Relaxed surfaces of BaZn2As2 (P-3m1)

Miller indices refer to the conventional cell with roughly a = 4.3 Å, c = 7.6 Å. A slab's termination, or an adsorbate's site, needn't be the most stable one. Unless it was free, the lattice is the bulk crystal's, which may come from another functional.

A (10-11) slab (10 As, 5 Ba and 10 Zn atoms), relaxed in r2SCAN:
25
Lattice="4.2789 0 0 2.1394 8.4497 0 0 0 31.0619" pbc="T T F"
Zn 2.139 2.071 8.606
As 4.279 0.864 8.695
Ba 4.279 6.915 8.738
As 2.139 4.441 9.017
Zn 4.279 3.372 9.953
Zn 4.279 0.391 11.213
As 4.279 7.672 11.987
Ba 2.139 5.221 12.218
As 4.279 2.706 12.391
Zn 2.139 1.537 13.161
Zn 4.279 7.219 14.54
As 2.139 6.073 15.375
Ba 4.279 3.574 15.531
As 2.139 1.076 15.687
Zn 2.139 8.379 16.522
Zn 2.139 5.612 17.901
As 4.279 4.442 18.671
Ba 2.139 1.928 18.844
As 2.139 7.926 19.075
Zn 4.279 6.757 19.849
Zn 4.279 3.776 21.109
As 2.139 2.707 22.044
Ba 4.279 0.234 22.324
As 4.279 6.284 22.367
Zn 2.139 5.077 22.455

A (20-21) slab (24 As, 12 Ba and 24 Zn atoms), relaxed in r2SCAN:
60
Lattice="8.5578 0 0 2.1394 15.633 0 0 0 26.6" pbc="T T F"
Ba 2.141 15.381 7.803
As 4.285 13.308 8.536
As 8.549 13.312 8.518
Zn 8.576 10.918 8.641
Zn 4.258 10.916 8.651
As 2.139 9.722 8.984
As 6.417 9.762 8.978
Ba 4.285 7.419 9.539
Ba 8.549 7.454 9.572
Zn 6.425 12.512 9.631
Zn 2.13 12.462 9.681
As 2.135 5.064 10.34
As 6.421 5.06 10.343
Zn 2.139 2.668 10.456
Zn 6.417 2.664 10.463
As 8.559 1.466 10.729
As 4.276 1.559 10.879
Zn 4.277 4.193 11.531
Zn 8.559 4.273 11.493
Zn 2.147 9.855 11.542
Zn 6.409 9.85 11.528
Ba 4.325 14.774 11.452
Ba 8.512 14.766 11.459
As 2.138 12.37 12.212
As 6.418 12.358 12.188
As 4.28 8.843 12.515
As 8.556 8.904 12.573
Zn 4.274 11.375 13.17
Zn 8.561 11.415 13.19
Ba 2.148 6.5 13.298
Ba 6.41 6.498 13.302
Zn 4.284 1.623 13.43
Zn 8.554 1.583 13.41
As 8.559 4.094 14.027
As 4.278 4.155 14.085
As 2.14 0.64 14.412
As 6.419 0.627 14.388
Zn 2.148 3.148 15.072
Zn 6.411 3.143 15.058
Zn 8.556 8.725 15.107
Zn 4.281 8.805 15.069
Ba 2.185 13.865 15.141
Ba 6.372 13.857 15.148
As 4.282 11.439 15.721
As 8.557 11.532 15.871
Zn 2.14 10.334 16.137
Zn 6.419 10.33 16.144
As 2.137 7.938 16.257
As 6.422 7.934 16.261
Zn 6.428 0.535 16.919
Zn 2.133 0.486 16.969
Ba 8.566 5.544 17.028
Ba 4.273 5.578 17.061
As 2.141 3.236 17.622
As 6.419 3.276 17.616
Zn 4.3 2.082 17.949
Zn 8.539 2.08 17.959
As 2.148 15.319 18.082
As 6.412 15.323 18.064
Ba 8.556 13.25 18.797

A (10-11) slab (6 As, 3 Ba and 6 Zn atoms), relaxed in RPBE:
15
Lattice="4.3817 0 0 2.1908 8.5771 0 0 0 24.5944" pbc="T T F"
Zn 2.191 2.058 8.583
As 4.382 0.82 8.709
Ba 4.382 6.976 8.793
As 2.191 4.465 9.041
Zn 4.382 3.388 10.031
Zn 4.382 0.363 11.283
As 4.382 7.729 12.046
Ba 2.191 5.22 12.297
As 4.382 2.71 12.548
Zn 2.191 1.499 13.312
Zn 4.382 7.051 14.563
As 2.191 5.974 15.553
Ba 4.382 3.463 15.801
As 2.191 1.042 15.886
Zn 2.191 8.381 16.011

A (10-11) slab with H added as an adsorbate (12 As, 6 Ba, 1 H and 12 Zn atoms), relaxed in RPBE with the first 20 atoms held:
31
Lattice="8.7634 0 0 2.1908 8.5771 0 0 0 24.5944" pbc="T T F"
Zn 2.191 2.058 7.333
Zn 6.573 2.058 7.333
As 4.382 0.82 7.459
As 8.763 0.82 7.459
Ba 4.382 6.976 7.543
Ba 8.763 6.976 7.543
As 2.191 4.465 7.791
As 6.573 4.465 7.791
Zn 4.382 3.388 8.781
Zn 8.763 3.388 8.781
Zn 4.382 0.363 10.033
Zn 8.763 0.363 10.033
As 4.382 7.729 10.796
As 8.763 7.729 10.796
Ba 2.191 5.22 11.047
Ba 6.573 5.22 11.047
As 4.382 2.71 11.298
As 8.763 2.71 11.298
Zn 2.191 1.499 12.062
Zn 6.573 1.499 12.062
Zn 4.321 7.155 13.359
Zn 8.821 7.153 13.358
As 2.188 5.986 14.271
As 6.575 5.982 14.28
As 2.169 0.963 14.565
As 6.6 0.965 14.564
Ba 4.38 3.446 14.6
Ba 8.765 3.436 14.626
Zn 6.576 8.418 14.729
Zn 2.201 8.119 15.656
H 2.193 8.395 17.206

A (10-11) slab with H added as an adsorbate (12 As, 6 Ba, 1 H and 12 Zn atoms), relaxed in RPBE with the first 20 atoms held:
31
Lattice="8.7634 0 0 2.1908 8.5771 0 0 0 24.5944" pbc="T T F"
Zn 2.191 2.058 7.333
Zn 6.573 2.058 7.333
As 4.382 0.82 7.459
As 8.763 0.82 7.459
Ba 4.382 6.976 7.543
Ba 8.763 6.976 7.543
As 2.191 4.465 7.791
As 6.573 4.465 7.791
Zn 4.382 3.388 8.781
Zn 8.763 3.388 8.781
Zn 4.382 0.363 10.033
Zn 8.763 0.363 10.033
As 4.382 7.729 10.796
As 8.763 7.729 10.796
Ba 2.191 5.22 11.047
Ba 6.573 5.22 11.047
As 4.382 2.71 11.298
As 8.763 2.71 11.298
Zn 2.191 1.499 12.062
Zn 6.573 1.499 12.062
Zn 4.469 7.103 13.304
Zn 8.551 7.136 13.314
As 2.285 5.981 14.325
As 6.517 5.958 14.343
Ba 4.403 3.386 14.512
Ba 8.722 3.442 14.502
As 6.558 0.983 14.628
As 2.182 1.035 14.656
Zn 2.18 8.438 14.787
Zn 6.523 8.371 14.834
H 2.906 5.652 15.735

A (10-11) slab with H added as an adsorbate (12 As, 6 Ba, 1 H and 12 Zn atoms), relaxed in RPBE with the first 20 atoms held:
31
Lattice="8.7634 0 0 2.1908 8.5771 0 0 0 24.5944" pbc="T T F"
Zn 2.191 2.058 7.333
Zn 6.573 2.058 7.333
As 4.382 0.82 7.459
As 8.763 0.82 7.459
Ba 4.382 6.976 7.543
Ba 8.763 6.976 7.543
As 2.191 4.465 7.791
As 6.573 4.465 7.791
Zn 4.382 3.388 8.781
Zn 8.763 3.388 8.781
Zn 4.382 0.363 10.033
Zn 8.763 0.363 10.033
As 4.382 7.729 10.796
As 8.763 7.729 10.796
Ba 2.191 5.22 11.047
Ba 6.573 5.22 11.047
As 4.382 2.71 11.298
As 8.763 2.71 11.298
Zn 2.191 1.499 12.062
Zn 6.573 1.499 12.062
Zn 8.754 7.122 13.302
Zn 4.393 7.168 13.31
As 2.185 6.103 14.203
As 6.582 6.033 14.31
As 2.203 0.996 14.541
As 6.568 1.155 14.611
Zn 6.622 8.419 14.828
Zn 10.916 8.465 14.798
Ba 4.221 3.603 15.019
Ba 8.929 3.597 15.036
H 2.202 3.612 16.456

A (10-11) slab with H added as an adsorbate (12 As, 6 Ba, 1 H and 12 Zn atoms), relaxed in RPBE with the first 20 atoms held:
31
Lattice="8.7634 0 0 2.1908 8.5771 0 0 0 24.5944" pbc="T T F"
Zn 2.191 2.058 7.333
Zn 6.573 2.058 7.333
As 4.382 0.82 7.459
As 8.763 0.82 7.459
Ba 4.382 6.976 7.543
Ba 8.763 6.976 7.543
As 2.191 4.465 7.791
As 6.573 4.465 7.791
Zn 4.382 3.388 8.781
Zn 8.763 3.388 8.781
Zn 4.382 0.363 10.033
Zn 8.763 0.363 10.033
As 4.382 7.729 10.796
As 8.763 7.729 10.796
Ba 2.191 5.22 11.047
Ba 6.573 5.22 11.047
As 4.382 2.71 11.298
As 8.763 2.71 11.298
Zn 2.191 1.499 12.062
Zn 6.573 1.499 12.062
Zn 8.752 6.839 13.233
Zn 4.389 7.073 13.297
As 2.174 6.004 14.294
As 6.582 5.983 14.314
Ba 4.338 3.558 14.549
As 6.575 0.888 14.62
Ba 8.799 3.497 14.571
As 2.201 1.059 14.657
Zn 2.276 8.388 14.847
Zn 6.502 8.377 14.82
H 6.548 2.34 15.364

A (10-11) slab (12 As, 6 Ba and 12 Zn atoms), relaxed in RPBE with the first 20 atoms held:
30
Lattice="8.7634 0 0 2.1908 8.5771 0 0 0 24.5944" pbc="T T F"
Zn 2.191 2.058 7.333
Zn 6.573 2.058 7.333
As 4.382 0.82 7.459
As 8.763 0.82 7.459
Ba 4.382 6.976 7.543
Ba 8.763 6.976 7.543
As 2.191 4.465 7.791
As 6.573 4.465 7.791
Zn 4.382 3.388 8.781
Zn 8.763 3.388 8.781
Zn 4.382 0.363 10.033
Zn 8.763 0.363 10.033
As 4.382 7.729 10.796
As 8.763 7.729 10.796
Ba 2.191 5.22 11.047
Ba 6.573 5.22 11.047
As 4.382 2.71 11.298
As 8.763 2.71 11.298
Zn 2.191 1.499 12.062
Zn 6.573 1.499 12.062
Zn 4.387 7.036 13.302
Zn 8.762 7.035 13.303
As 2.193 5.971 14.299
As 6.574 5.962 14.3
Ba 8.765 3.445 14.55
As 2.198 1.041 14.632
As 6.573 1.034 14.63
Ba 4.383 3.447 14.556
Zn 2.198 8.376 14.749
Zn 6.574 8.365 14.766
